Relaxed structures from a DFT study of interstitial B at the I2 stacking fault on (0001) in Zr (P63/mmc)

They can include metastable forms and reference structures, such as a clean host or a free molecule. Learned potentials proposed many of the starting structures, and made any amorphous part.

A guest at one site (BZr120), relaxed in r2SCAN:
121
Lattice="9.7341 -5.62 0 0 11.24 0 -1.6224 -0.9367 25.819" pbc="T T T"
Zr 1.618 -0.94 2.541
Zr 4.867 -0.938 2.546
Zr 8.111 -0.938 2.542
Zr -0.003 1.872 2.546
Zr 3.244 1.873 2.546
Zr 6.489 1.872 2.549
Zr 4.866 4.682 2.542
Zr 8.108 4.683 2.546
Zr -0.002 7.49 2.546
Zr 3.243 7.491 2.546
Zr 6.486 -3.747 2.55
Zr 1.621 4.68 2.55
Zr 4.86 -2.809 5.119
Zr 8.107 -2.803 5.111
Zr -0.017 0.006 5.113
Zr 3.255 0.006 5.112
Zr 6.496 -0.004 5.111
Zr 1.62 2.803 5.119
Zr 4.867 2.817 5.111
Zr 8.115 2.811 5.119
Zr -0.009 5.612 5.112
Zr 3.249 5.612 5.111
Zr 6.478 5.616 5.112
Zr 1.62 8.412 5.113
Zr 1.616 -0.941 7.616
Zr 6.509 -3.765 7.697
Zr 4.881 -0.957 7.694
Zr 8.107 -0.941 7.711
Zr 0 1.891 7.697
Zr 3.235 1.894 7.694
Zr 6.46 1.856 7.697
Zr 1.617 4.709 7.697
Zr 4.862 4.681 7.711
Zr 8.089 4.663 7.698
Zr -0.028 7.483 7.698
Zr 3.261 7.484 7.697
Zr -0.049 0.019 10.246
Zr 3.285 0.023 10.241
Zr 1.615 8.377 10.246
Zr 4.936 -2.858 10.273
Zr 8.113 -2.816 10.299
Zr 6.48 -0.011 10.297
Zr 4.853 2.807 10.297
Zr 8.03 2.762 10.276
Zr 1.616 2.893 10.273
Zr -0.009 5.622 10.299
Zr 3.241 5.623 10.299
Zr 6.487 5.611 10.299
B 1.622 -0.937 11.597
Zr 8.042 -4.637 12.921
Zr 3.294 -1.894 12.948
Zr 6.492 -1.865 12.895
Zr 8.125 0.939 12.897
Zr 1.63 0.989 12.948
Zr 4.949 0.983 12.918
Zr 0.004 3.742 12.895
Zr 3.254 3.744 12.895
Zr 6.499 3.757 12.897
Zr 1.628 6.473 12.921
Zr 4.866 6.562 12.895
Zr -0.04 9.343 12.953
Zr 6.47 -3.729 15.497
Zr 4.89 -0.918 15.496
Zr 8.117 -0.935 15.482
Zr -0.016 1.882 15.497
Zr 3.273 1.883 15.496
Zr 6.519 1.89 15.496
Zr 1.628 4.657 15.497
Zr 4.871 4.686 15.482
Zr 8.098 4.702 15.5
Zr 0.01 7.471 15.5
Zr 3.245 7.474 15.497
Zr 1.629 -0.933 15.578
Zr 8.119 -4.685 18.075
Zr 3.261 -1.881 18.081
Zr 6.501 -1.87 18.082
Zr 4.864 0.935 18.074
Zr 8.112 0.929 18.083
Zr 1.625 0.954 18.081
Zr 6.483 3.75 18.083
Zr -0.004 3.754 18.082
Zr 3.254 3.754 18.082
Zr 4.872 6.549 18.082
Zr 1.625 6.563 18.075
Zr -0.011 9.36 18.082
Zr 6.493 -3.747 20.644
Zr 4.871 -0.937 20.647
Zr 0.002 1.875 20.648
Zr 3.246 1.876 20.647
Zr 6.49 1.873 20.644
Zr 1.624 4.685 20.644
Zr 8.112 4.684 20.647
Zr 0.001 7.492 20.647
Zr 3.248 7.494 20.648
Zr 1.626 -0.935 20.652
Zr 8.113 -0.937 20.652
Zr 4.868 4.684 20.652
Zr 8.111 -4.684 23.219
Zr 3.244 -1.874 23.222
Zr 6.489 -1.877 23.221
Zr 1.622 0.936 23.222
Zr 4.867 0.936 23.218
Zr 8.109 0.936 23.222
Zr 0.002 3.747 23.221
Zr 3.242 3.747 23.221
Zr 6.489 3.744 23.222
Zr 1.622 6.555 23.219
Zr 4.869 6.557 23.221
Zr 0 9.366 23.22
Zr 6.488 -3.748 25.792
Zr 1.622 -0.937 25.793
Zr 4.868 -0.935 25.791
Zr 0 1.874 25.794
Zr 3.247 1.872 25.791
Zr 6.489 1.873 25.795
Zr -1.62 4.682 25.792
Zr 1.621 4.682 25.792
Zr 4.867 4.685 25.792
Zr 8.112 4.683 25.791
Zr 0.001 7.493 25.791
Zr 3.246 7.492 25.794

A guest at one site (BZr120), relaxed in r2SCAN:
121
Lattice="9.7341 -5.62 0 0 11.24 0 -1.6224 -0.9367 25.819" pbc="T T T"
Zr 6.488 -3.746 2.54
Zr 4.867 -0.938 2.54
Zr 8.11 -0.937 2.538
Zr 3.243 1.873 2.549
Zr 6.488 1.873 2.54
Zr 1.621 4.685 2.54
Zr 4.866 4.683 2.54
Zr 8.109 4.682 2.538
Zr -0.001 7.493 2.54
Zr 3.243 7.493 2.538
Zr 1.621 -0.939 2.552
Zr -0.003 1.874 2.552
Zr 4.857 -2.818 5.109
Zr 8.079 -2.793 5.111
Zr -0.014 -0.007 5.111
Zr 3.252 -0.006 5.111
Zr 6.491 0.008 5.109
Zr 1.621 2.82 5.111
Zr 4.894 2.826 5.111
Zr 8.116 2.803 5.109
Zr -0.013 5.616 5.109
Zr 3.252 5.618 5.109
Zr 6.485 5.628 5.109
Zr 1.621 8.394 5.111
Zr 6.477 -3.76 7.707
Zr 1.619 -0.974 7.669
Zr 4.912 -0.967 7.682
Zr 8.112 -0.927 7.709
Zr -0.035 1.89 7.669
Zr 3.271 1.889 7.667
Zr 6.492 1.86 7.708
Zr 1.618 4.738 7.682
Zr 4.857 4.693 7.708
Zr 8.058 4.653 7.682
Zr -0.018 7.49 7.707
Zr 3.253 7.489 7.709
B 1.619 0.935 9.033
Zr 4.869 -2.814 10.31
Zr 8.037 -2.775 10.34
Zr 6.489 -0.011 10.312
Zr 4.929 2.846 10.341
Zr 8.097 2.806 10.312
Zr -0.003 5.624 10.31
Zr 3.235 5.625 10.312
Zr 6.478 5.61 10.312
Zr 1.615 8.348 10.34
Zr -0.058 -0.033 10.356
Zr 3.293 -0.035 10.359
Zr 1.616 2.87 10.359
Zr 8.114 -4.667 12.906
Zr 3.24 -1.88 12.906
Zr 6.475 -1.859 12.926
Zr 8.118 0.94 12.89
Zr 4.876 0.953 12.906
Zr -0.008 3.747 12.906
Zr 3.263 3.747 12.906
Zr 6.512 3.76 12.927
Zr 1.627 6.538 12.926
Zr 4.873 6.561 12.89
Zr 0.015 9.362 12.906
Zr 1.629 0.941 13.027
Zr 6.488 -3.755 15.493
Zr 1.628 -0.962 15.51
Zr 4.851 -0.922 15.494
Zr 8.124 -0.921 15.493
Zr -0.02 1.892 15.51
Zr 3.277 1.892 15.509
Zr 6.503 1.864 15.494
Zr 1.627 4.663 15.494
Zr 4.865 4.7 15.494
Zr 8.138 4.699 15.494
Zr -0.008 7.497 15.493
Zr 3.264 7.497 15.493
Zr 8.11 -4.683 18.084
Zr 3.251 -1.875 18.085
Zr 6.492 -1.871 18.065
Zr 1.625 0.939 18.086
Zr 4.873 0.937 18.084
Zr 8.115 0.938 18.082
Zr 6.492 3.749 18.066
Zr 0.001 3.753 18.085
Zr 3.248 3.753 18.084
Zr 1.625 6.558 18.065
Zr 4.87 6.559 18.082
Zr -0.001 9.366 18.084
Zr 6.49 -3.739 20.644
Zr 1.624 -0.931 20.647
Zr 4.874 -0.938 20.644
Zr 8.107 -0.938 20.645
Zr 0.006 1.873 20.647
Zr 3.241 1.872 20.647
Zr 6.492 1.881 20.644
Zr 1.624 4.691 20.644
Zr 4.875 4.683 20.644
Zr 8.109 4.682 20.644
Zr 0.007 7.491 20.644
Zr 3.241 7.491 20.645
Zr 8.112 -4.684 23.219
Zr 3.244 -1.872 23.218
Zr 6.489 -1.873 23.22
Zr 1.621 0.936 23.224
Zr 4.868 0.937 23.217
Zr 8.112 0.937 23.217
Zr 0 3.746 23.218
Zr 3.245 3.748 23.217
Zr 6.49 3.748 23.22
Zr 1.622 6.557 23.22
Zr 4.867 6.557 23.217
Zr -0.001 9.367 23.219
Zr 3.247 -3.746 25.788
Zr 6.492 -3.749 25.79
Zr -1.619 -0.934 25.793
Zr 1.621 -0.938 25.794
Zr 4.866 -0.935 25.788
Zr -0.002 1.874 25.794
Zr 3.245 1.874 25.791
Zr 6.49 1.872 25.788
Zr -1.621 4.685 25.788
Zr 1.623 4.682 25.788
Zr 4.866 4.685 25.788
Zr -0.001 7.497 25.79

A guest at one site (BZr120), relaxed in r2SCAN:
121
Lattice="9.7341 -5.62 0 0 11.24 0 -1.6224 -0.9367 25.819" pbc="T T T"
Zr 0.002 -0.002 -0.002
Zr 4.862 -0.967 2.529
Zr 6.45 1.876 2.532
Zr 4.875 4.653 2.531
Zr 0.002 7.456 2.549
Zr 3.286 7.497 2.533
Zr 6.476 -3.697 2.557
Zr 1.597 -0.927 2.58
Zr 8.162 -0.922 2.564
Zr 0.001 1.83 2.576
Zr 3.26 1.922 2.555
Zr 1.574 4.697 2.565
Zr 8.138 4.693 2.58
Zr 8.128 -2.826 5.121
Zr 6.511 -0.028 5.051
Zr 3.32 0.054 5.054
Zr 1.605 2.792 5.121
Zr 8.075 2.769 5.052
Zr 3.219 5.593 5.051
Zr 6.411 5.675 5.054
Zr 1.655 8.391 5.054
Zr 4.814 -2.771 5.19
Zr 4.917 2.848 5.191
Zr -0.001 5.692 5.242
Zr -0.001 -0.122 5.314
Zr 6.489 -3.752 7.719
Zr 2.237 -1.023 7.72
Zr 8.106 -0.988 7.719
Zr 5.048 -0.766 7.727
Zr -0.005 1.729 7.707
Zr 6.646 1.728 7.712
Zr 3.238 1.867 7.719
Zr 1.624 4.63 7.719
Zr 7.493 4.598 7.715
Zr 4.683 4.852 7.728
Zr 3.085 7.346 7.712
Zr -0.001 8.046 7.719
B -0.002 10.533 7.673
Zr -0.002 -0.179 10.079
Zr 4.826 -2.781 10.215
Zr 4.902 2.84 10.214
Zr -0.002 5.734 10.16
Zr 8.147 -2.802 10.312
Zr 1.583 2.814 10.311
Zr 3.265 0.047 10.416
Zr 6.51 -0.031 10.385
Zr 8.03 2.786 10.409
Zr 3.219 5.588 10.385
Zr 6.468 5.671 10.413
Zr 1.7 8.408 10.411
Zr 8.15 -4.688 12.868
Zr 3.283 -1.871 12.938
Zr 6.484 -1.901 12.883
Zr 1.598 0.932 12.87
Zr 8.141 0.926 12.921
Zr 4.909 0.969 12.902
Zr 3.261 3.72 12.885
Zr 6.464 3.748 12.933
Zr 0.006 3.789 12.855
Zr 1.606 6.547 12.923
Zr 4.842 6.589 12.901
Zr 0.006 9.401 12.88
Zr 6.5 -3.749 15.475
Zr 1.628 -0.915 15.478
Zr 4.895 -0.918 15.493
Zr 8.127 -0.939 15.482
Zr 0.008 1.895 15.466
Zr 3.247 1.869 15.474
Zr 6.501 1.881 15.503
Zr 1.622 4.681 15.484
Zr 4.856 4.7 15.492
Zr 8.12 4.703 15.476
Zr 0.008 7.521 15.493
Zr 3.248 7.498 15.502
Zr 8.119 -4.676 18.064
Zr 3.246 -1.865 18.07
Zr 6.497 -1.867 18.065
Zr 1.624 0.949 18.064
Zr 4.865 0.948 18.073
Zr 8.118 0.936 18.073
Zr 3.249 3.748 18.063
Zr 0 3.753 18.07
Zr 6.499 3.76 18.072
Zr 1.627 6.561 18.074
Zr 4.873 6.568 18.074
Zr 0.001 9.376 18.072
Zr 6.499 -3.741 20.64
Zr 1.628 -0.93 20.64
Zr 4.868 -0.933 20.638
Zr 8.113 -0.928 20.646
Zr 0.001 1.878 20.64
Zr 3.244 1.881 20.644
Zr 6.495 1.881 20.641
Zr 1.627 4.688 20.638
Zr 4.869 4.688 20.639
Zr 8.114 4.692 20.647
Zr 0.001 7.501 20.642
Zr 3.247 7.502 20.647
Zr 8.115 -4.675 23.228
Zr 3.243 -1.86 23.222
Zr 6.487 -1.874 23.217
Zr 1.616 0.939 23.219
Zr 4.877 0.937 23.215
Zr 8.113 0.952 23.225
Zr 0.007 3.746 23.218
Zr 3.251 3.762 23.221
Zr 6.487 3.752 23.224
Zr 1.615 6.557 23.216
Zr 4.879 6.559 23.219
Zr 0.006 9.372 23.225
Zr 6.497 -3.741 25.805
Zr 1.615 -0.925 25.804
Zr 4.88 -0.94 25.787
Zr -0.004 1.879 25.805
Zr 3.245 1.87 25.773
Zr 6.486 1.886 25.8
Zr -1.62 4.69 25.783
Zr 1.614 4.68 25.788
Zr 4.878 4.695 25.804
Zr 0.009 7.507 25.8
Zr 3.25 7.489 25.773

A guest at one site (BZr120), relaxed in r2SCAN:
121
Lattice="9.7341 -5.62 0 0 11.24 0 -1.6224 -0.9367 25.819" pbc="T T T"
Zr 8.085 -2.796 0.009
Zr 3.266 -0.015 0.044
Zr 1.62 2.835 0.044
Zr 4.891 2.823 0.008
Zr 9.713 5.607 0.046
Zr 1.622 8.399 0.009
Zr 6.488 -3.759 2.575
Zr 1.621 -0.955 2.586
Zr 4.895 -0.956 2.579
Zr 8.118 -0.935 2.575
Zr -0.016 1.88 2.586
Zr 3.255 1.878 2.586
Zr 6.486 1.862 2.574
Zr 1.621 4.717 2.579
Zr 4.856 4.685 2.574
Zr 8.079 4.664 2.578
Zr -0.011 7.497 2.575
Zr 3.25 7.497 2.575
Zr 4.865 -2.812 5.147
Zr 8.105 -2.81 5.149
Zr -0.006 -0.004 5.142
Zr 3.245 -0.005 5.142
Zr 6.487 -0.002 5.147
Zr 1.619 2.812 5.142
Zr 4.868 2.81 5.149
Zr 8.109 2.808 5.148
Zr -0.002 5.619 5.147
Zr 3.242 5.618 5.147
Zr 6.487 5.617 5.148
Zr 1.619 8.423 5.149
Zr 6.482 -3.751 7.727
Zr 1.616 -0.939 7.724
Zr 4.859 -0.939 7.725
Zr 8.105 -0.94 7.726
Zr -0.004 1.868 7.724
Zr 3.237 1.868 7.723
Zr 6.484 1.869 7.726
Zr 1.617 4.676 7.725
Zr 4.862 4.68 7.726
Zr 8.108 4.681 7.725
Zr -0.007 7.488 7.727
Zr 3.239 7.488 7.726
Zr 4.861 -2.814 10.306
Zr 8.106 -2.814 10.306
Zr -0.006 -0.004 10.306
Zr 3.238 -0.003 10.306
Zr 6.483 -0.004 10.306
Zr 1.617 2.805 10.306
Zr 4.86 2.805 10.305
Zr 8.106 2.805 10.306
Zr -0.006 5.615 10.306
Zr 3.239 5.616 10.306
Zr 6.483 5.616 10.306
Zr 1.617 8.426 10.306
Zr 8.118 -4.682 12.89
Zr 3.25 -1.871 12.89
Zr 6.496 -1.871 12.89
Zr 1.628 0.939 12.89
Zr 4.873 0.939 12.89
Zr 8.117 0.939 12.89
Zr 0.005 3.749 12.89
Zr 3.25 3.75 12.89
Zr 6.496 3.75 12.891
Zr 1.628 6.56 12.89
Zr 4.873 6.559 12.89
Zr 0.005 9.37 12.89
Zr 6.497 -3.746 15.471
Zr 1.626 -0.933 15.471
Zr 4.874 -0.934 15.469
Zr 8.117 -0.933 15.47
Zr 0.006 1.874 15.471
Zr 3.248 1.875 15.47
Zr 6.494 1.875 15.47
Zr 1.629 4.687 15.469
Zr 4.872 4.686 15.47
Zr 8.119 4.687 15.472
Zr 0.005 7.499 15.471
Zr 3.251 7.495 15.47
Zr 3.251 -1.875 18.046
Zr 6.491 -1.873 18.048
Zr 4.869 0.938 18.048
Zr 8.114 0.937 18.048
Zr 3.247 3.747 18.048
Zr 6.488 3.745 18.047
Zr 0.003 3.752 18.046
Zr 1.624 6.556 18.048
Zr 4.87 6.557 18.048
Zr 8.111 -4.68 18.053
Zr 1.627 0.939 18.054
Zr 0.003 9.363 18.053
Zr 6.461 -3.729 20.617
Zr 1.638 -0.945 20.609
Zr 4.868 -0.926 20.621
Zr 8.106 -0.942 20.62
Zr 0.001 1.89 20.609
Zr 3.277 1.891 20.617
Zr 6.5 1.87 20.621
Zr 1.633 4.678 20.621
Zr 4.87 4.693 20.621
Zr 8.101 4.677 20.61
Zr 0.001 7.459 20.617
Zr 3.238 7.49 20.62
Zr 1.643 0.948 23.15
Zr 8.09 -4.67 23.152
Zr 3.271 -1.889 23.187
Zr 6.482 -1.864 23.209
Zr 4.879 0.938 23.209
Zr 8.107 0.925 23.209
Zr 6.465 3.732 23.187
Zr 0 3.776 23.187
Zr 3.252 3.755 23.209
Zr 1.627 6.545 23.209
Zr 4.855 6.558 23.209
Zr 0.001 9.34 23.152
B 0 -0.001 24.507
Zr 4.878 -0.939 25.805
Zr 8.106 -0.927 25.805
Zr 6.481 1.864 25.805
Zr 1.626 4.694 25.805
Zr 4.855 4.68 25.805
Zr 3.251 7.483 25.805
